Relaxed crystal structures

LaSnSe (P4/nmm), relaxed in rev-vdW-DF2:
{"group": "P4/nmm", "origin": 2, "cell": {"a": 4.216, "c": 9.495}, "sites": [["Sn", "2a", 0.75, 0.25, 0], ["La", "2c", 0.25, 0.25, 0.3049], ["Se", "2c", 0.25, 0.25, 0.6282]]}

Y2SnSe2 (P4/nmm), relaxed in rev-vdW-DF2:
{"group": "P4/nmm", "origin": 2, "cell": {"a": 4.051, "c": 15.152}, "sites": [["Sn", "2a", 0.75, 0.25, 0], ["Y", "2c", 0.25, 0.25, 0.1707], ["Se", "2c", 0.25, 0.25, 0.3964], ["Y", "2c", 0.25, 0.25, 0.5906], ["Se", "2c", 0.25, 0.25, 0.7761]]}

Sn2TaSe2 (P63/mmc), relaxed in rev-vdW-DF2:
{"group": "P6_3/mmc", "cell": {"a": 3.425, "c": 24.031}, "sites": [["Ta", "2b", 0, 0, 0.25], ["Se", "4f", "1/3", "2/3", 0.1803], ["Sn", "4f", "1/3", "2/3", 0.0584]]}

Sn2WSe2 (P63/mmc), relaxed in rev-vdW-DF2:
{"group": "P6_3/mmc", "cell": {"a": 3.319, "c": 26.33}, "sites": [["W", "2b", 0, 0, 0.25], ["Se", "4f", "1/3", "2/3", 0.1861], ["Sn", "4f", "1/3", "2/3", 0.0489]]}

LuSnSe (P4/nmm), relaxed in rev-vdW-DF2:
{"group": "P4/nmm", "origin": 2, "cell": {"a": 4.025, "c": 8.935}, "sites": [["Sn", "2a", 0.75, 0.25, 0], ["Lu", "2c", 0.25, 0.25, 0.3], ["Se", "2c", 0.25, 0.25, 0.621]]}

Sn3TaSe2 (P63/mmc), relaxed in rev-vdW-DF2:
{"group": "P6_3/mmc", "cell": {"a": 3.413, "c": 29.947}, "sites": [["Ta", "2b", 0, 0, 0.25], ["Se", "4f", "1/3", "2/3", 0.1938], ["Sn", "4f", "1/3", "2/3", 0.0914], ["Sn", "2a", 0, 0, 0]]}

SnTaSe2 (P63/mmc), relaxed in rev-vdW-DF2:
{"group": "P6_3/mmc", "cell": {"a": 3.428, "c": 18.549}, "sites": [["Ta", "2c", "1/3", "2/3", 0.25], ["Se", "4e", 0, 0, 0.1596], ["Sn", "2a", 0, 0, 0]]}

GaSnSe (P-3m1), relaxed in rev-vdW-DF2:
{"group": "P-3m1", "cell": {"a": 3.731, "c": 13.181}, "sites": [["Sn", "2d", "1/3", "2/3", 0.0867], ["Ga", "2c", 0, 0, 0.4067], ["Se", "2d", "1/3", "2/3", 0.6865]]}

Sn2NbSe2 (P63/mmc), relaxed in rev-vdW-DF2:
{"group": "P6_3/mmc", "cell": {"a": 3.438, "c": 23.848}, "sites": [["Nb", "2b", 0, 0, 0.25], ["Se", "4f", "1/3", "2/3", 0.18], ["Sn", "4f", "1/3", "2/3", 0.0593]]}

Sn2TaSe2 (Fmm2), relaxed in rev-vdW-DF2:
{"group": "Fmm2", "cell": {"a": 3.44, "b": 24.004, "c": 5.887}, "sites": [["Ta", "4a", 0, 0, 0.3333], ["Se", "8c", 0, 0.0698, -0.0015], ["Sn", "8c", 0, 0.1911, 0.0233]]}

Sn2TaSe2 (Fmm2), relaxed in r2SCAN+rVV10:
{"group": "Fmm2", "cell": {"a": 3.413, "b": 23.761, "c": 5.885}, "sites": [["Ta", "4a", 0, 0, 0.3333], ["Se", "8c", 0, 0.0699, -0.0006], ["Sn", "8c", 0, 0.19, 0.0126]]}
